Relaxed surfaces of ZnMoO4 (Cmcm)

Miller indices refer to the conventional cell with roughly a = 5.8 Å, b = 8.6 Å, c = 6.5 Å. A slab's termination, or an adsorbate's site, needn't be the most stable one. Unless it was free, the lattice is the bulk crystal's, which may come from another functional.

A (112) slab (8 Mo, 32 O and 8 Zn atoms), relaxed in r2SCAN:
48
Lattice="5.1647 0 0 -1.2493 11.471 0 0 0 26.2432" pbc="T T F"
O 3.933 10.832 6.969
Mo 3.497 11.26 8.543
O 3.085 0.38 8.555
O 3.492 3.401 8.559
O -0.673 6.197 8.714
O 0.532 1.166 9.132
Zn 2.214 2.065 9.164
Zn 3.85 7.839 9.411
Mo 4.411 4.585 9.499
O 3.601 9.729 9.632
O 0.895 4.012 9.881
O 2.041 7.156 9.888
O 3.571 4.8 11.01
O 2.574 2.077 11.198
O -0.357 7.939 11.246
O 0.462 10.781 11.307
Mo 1.348 7.408 11.471
Zn 1.873 3.977 11.74
Zn 3.908 9.784 11.745
Mo 2.564 0.551 12.17
O 2.242 8.676 12.249
O 1.358 5.894 12.439
O 4.255 0.015 12.49
O 0.227 3.141 12.576
O 1.731 0.841 13.667
O 2.867 3.967 13.753
O -0.65 9.56 13.804
O 3.632 6.777 13.994
Mo 4.558 3.431 14.073
Zn 0.085 0.006 14.503
Zn 1.965 5.669 14.499
Mo -0.64 8.045 14.772
O 0.246 4.672 14.936
O 4.549 1.905 15.045
O 1.065 7.514 14.997
O 2.302 10.653 15.234
O 3.832 8.297 16.355
O -0.187 11.441 16.362
O 2.272 5.724 16.611
Mo 1.462 10.869 16.744
Zn 2.023 7.614 16.832
Zn 4.908 1.918 17.079
O 1.426 2.816 17.111
O 1.381 9.257 17.53
O 3.63 0.581 17.684
O 4.037 3.603 17.688
Mo 2.376 4.194 17.7
O 1.94 4.622 19.274

A (011) slab (10 Mo, 40 O and 10 Zn atoms), relaxed in r2SCAN:
60
Lattice="5.7555 0 0 0 10.6671 0 0 0 27.1762" pbc="T T F"
O 0 1.22 7.012
O 0 6.633 7.423
O 1.427 9.242 7.469
O 4.329 9.242 7.469
Mo 0 8.349 7.987
Zn 2.878 10.124 8.476
Zn 0 5.193 8.634
Mo 0 1.555 8.657
O 0 3.329 8.84
O 1.515 0.829 9.381
O 4.241 0.829 9.381
O 0 8.322 9.738
O 2.878 3.332 9.939
O 2.878 8.648 9.888
O 1.403 5.803 9.973
O 4.353 5.803 9.973
Mo 2.878 4.954 10.554
Zn 2.878 1.546 10.869
Zn 0 6.918 11.151
Mo 2.878 8.817 11.607
O 2.878 10.52 11.967
O 1.476 2.346 12.34
O 4.279 2.346 12.34
O 2.878 4.951 12.292
O 1.413 7.999 12.277
O 4.343 7.999 12.277
O 0 10.518 12.436
O 0 5.378 12.477
Mo 0 1.51 12.953
Zn 2.878 3.448 13.588
Zn 0 8.782 13.588
Mo 0 5.387 14.223
O 0 1.519 14.7
O 0 7.046 14.74
O 1.476 4.551 14.837
O 4.279 4.551 14.837
O 2.878 1.946 14.884
O 1.413 9.565 14.899
O 4.343 9.565 14.899
O 2.878 7.044 15.209
Mo 2.878 8.747 15.569
Zn 0 10.646 16.025
Zn 2.878 5.351 16.307
Mo 2.878 1.943 16.622
O 1.403 1.094 17.203
O 4.353 1.094 17.203
O 2.878 3.565 17.237
O 2.878 8.916 17.288
O 0 9.242 17.438
O 1.515 6.068 17.795
O 4.241 6.068 17.795
O 0 3.568 18.337
Zn 0 1.704 18.542
Mo 0 5.342 18.519
Zn 2.878 7.44 18.7
Mo 0 9.215 19.189
O 1.427 8.322 19.707
O 4.329 8.322 19.707
O 0 0.263 19.753
O 0 5.677 20.164

A (111) slab (12 Mo, 48 O and 12 Zn atoms), relaxed in r2SCAN:
72
Lattice="8.1787 0 0 -2.4725 10.0291 0 0 0 26.0303" pbc="T T F"
O 3.753 8.91 7.287
O 4.981 3.784 7.389
Zn 5.136 9.993 7.951
O 7.253 1.792 8.069
O 5.788 6.753 8.224
O 2.328 4.293 8.256
O 1.045 9.279 8.281
Mo 3.945 3.704 8.722
Mo 2.649 8.706 8.685
O -1.604 9.369 9.014
O 3.957 1.941 9.323
O -0.329 4.336 9.306
Zn 1.27 5.537 9.325
O 2.711 7.009 9.254
Zn 2.488 0.584 9.407
Mo -1.655 7.556 9.506
Mo -0.398 2.618 9.561
O -0.013 7.002 9.733
O 1.205 2.031 9.924
O 3.314 9.741 9.933
O 4.57 4.762 9.998
Zn 4.917 1.266 11.016
O 6.721 2.276 10.982
O 5.538 7.336 11.009
Zn 3.753 6.2 11.053
O 1.905 5.134 11.243
O 3.123 0.068 11.271
O 2.791 7.72 12.032
O 3.964 2.735 12.077
O 0.419 0.38 12.237
O -0.803 5.447 12.237
Mo 0.802 4.921 12.653
Mo -0.448 9.931 12.702
O 5.776 0.442 12.801
O 4.567 5.469 12.889
Zn 7.368 1.811 13.008
Zn 6.148 6.841 13.022
O 0.77 3.182 13.141
O -0.439 8.209 13.23
Mo 3.312 8.75 13.328
Mo 4.535 3.73 13.378
O 6.14 3.204 13.793
O 4.918 8.272 13.793
O 2.546 0.932 13.999
O 1.374 5.916 13.953
O 3.432 3.517 14.788
O 2.214 8.583 14.759
O -0.201 1.315 15.022
Zn 1.585 2.452 14.978
O -1.383 6.375 15.049
Zn 0.421 7.385 15.014
O 0.767 3.889 16.032
O 4.132 6.62 16.106
O -0.449 8.939 16.098
O 5.35 1.649 16.298
Mo 6.992 1.096 16.525
Mo 5.735 6.033 16.47
Zn 2.849 8.067 16.623
Zn 4.067 3.114 16.705
O 5.666 4.315 16.725
O 1.38 6.71 16.708
O 2.626 1.642 16.777
O 4.469 9.312 17.017
Mo 1.392 4.947 17.308
Mo 0.215 9.975 17.346
O 1.82 9.402 17.749
O -0.451 1.898 17.807
O 3.009 4.358 17.775
O 6.263 6.86 17.961
Zn 5.908 8.688 18.08
O 0.357 4.867 18.642
O -0.889 9.771 18.743

A (010) slab (6 Mo, 24 O and 6 Zn atoms), relaxed in r2SCAN:
36
Lattice="5.7555 0 0 0 6.3418 0 0 0 27.4459" pbc="T T F"
O 1.48 4.799 7.407
O 4.276 4.799 7.407
Zn 0 4.502 8.526
Mo 2.878 4.808 8.482
O 0 2.737 9.268
O 2.878 3.4 9.547
O 0 6.163 9.619
O 2.878 6.208 9.562
Mo 0 1.39 10.386
O 1.458 1.513 11.417
O 4.298 1.513 11.417
Zn 2.878 3.102 11.534
Zn 2.878 6.228 11.559
O 1.467 4.653 11.793
O 4.288 4.653 11.793
Mo 0 4.651 12.846
O 2.878 0.076 13.575
O 2.878 2.892 13.59
O 0 3.247 13.87
O 0 6.063 13.856
Mo 2.878 1.481 14.6
O 1.41 1.482 15.653
O 4.345 1.482 15.653
Zn 0 3.057 15.887
Zn 0 6.273 15.912
O 1.42 4.684 16.029
O 4.336 4.684 16.029
Mo 2.878 4.561 17.06
O 2.878 2.992 17.827
O 0 0.229 17.899
O 0 3.038 17.884
O 2.878 5.908 18.177
Zn 2.878 1.331 18.92
Mo 0 1.637 18.963
O 1.398 1.628 20.038
O 4.358 1.628 20.038

A (110) slab (6 Mo, 24 O and 6 Zn atoms), relaxed in r2SCAN:
36
Lattice="5.1647 0 0 0 6.3418 0 0 0 31.1505" pbc="T T F"
O 2.661 4.756 7.384
Mo 2.484 4.756 9.056
O 1.546 3.321 9.557
O 1.546 6.192 9.557
O 4.171 4.756 9.831
Zn 0.068 3.306 10.797
Zn 0.068 6.207 10.797
O 0.939 1.585 11.737
O 3.52 0.201 11.84
O 3.52 2.97 11.84
O 0.708 4.756 12.146
Mo 2.631 1.585 12.401
Mo 0.603 4.756 13.937
O 2.575 1.585 14.207
O 4.896 3.348 14.46
O 4.896 6.165 14.46
O 2.292 4.756 14.587
Zn 3.207 0 15.575
Zn 3.207 3.171 15.575
O 4.122 1.585 16.564
O 1.518 0.177 16.691
O 1.518 2.994 16.691
O 3.839 4.756 16.943
Mo 0.647 1.585 17.214
Mo 3.783 4.756 18.75
O 0.541 1.585 19.005
O 2.894 3.372 19.311
O 2.894 6.141 19.311
O 0.311 4.756 19.413
Zn 1.181 0.135 20.354
Zn 1.181 3.036 20.354
O 2.243 1.585 21.319
O 4.868 0.15 21.594
O 4.868 3.021 21.594
Mo 3.93 1.585 22.094
O 3.753 1.585 23.766

A (100) slab (8 Mo, 32 O and 8 Zn atoms), relaxed in r2SCAN with the first 20 atoms held:
48
Lattice="6.3418 0 0 0 8.5773 0 0 0 26.1659" pbc="T T F"
Mo 4.756 1.238 11.644
O 3.349 2.257 11.644
O 6.164 2.257 11.644
Zn 0 4.289 11.644
Zn 3.171 4.289 11.644
O 0.178 6.321 11.644
O 2.993 6.321 11.644
Mo 1.585 7.339 11.644
O 1.585 4.092 13.046
O 4.756 4.485 13.046
O 4.756 0.197 13.12
O 1.585 8.381 13.12
Zn 0 0 14.522
Zn 3.171 0 14.522
O 0.178 2.032 14.522
O 2.993 2.032 14.522
Mo 1.585 3.051 14.522
Mo 4.756 5.527 14.522
O 3.349 6.545 14.522
O 6.164 6.545 14.522
O 1.585 3.995 7.427
O 4.756 4.582 7.427
O 0.166 1.819 8.524
O 3.005 1.819 8.524
O 3.337 6.758 8.524
O 6.176 6.758 8.524
Mo 1.585 2.91 8.709
Mo 4.756 5.667 8.709
Zn 0 0 8.954
Zn 3.171 0 8.954
O 4.756 0.153 10.194
O 1.585 8.424 10.194
O 1.585 3.925 10.251
O 4.756 4.652 10.251
O 4.756 0.363 15.915
O 1.585 8.214 15.915
O 1.585 4.136 15.972
O 4.756 4.442 15.972
Zn 0 4.289 17.212
Zn 3.171 4.289 17.212
Mo 4.756 1.379 17.457
Mo 1.585 7.198 17.457
O 3.337 2.469 17.641
O 6.176 2.469 17.641
O 0.166 6.108 17.641
O 3.005 6.108 17.641
O 4.756 0.293 18.739
O 1.585 8.284 18.739
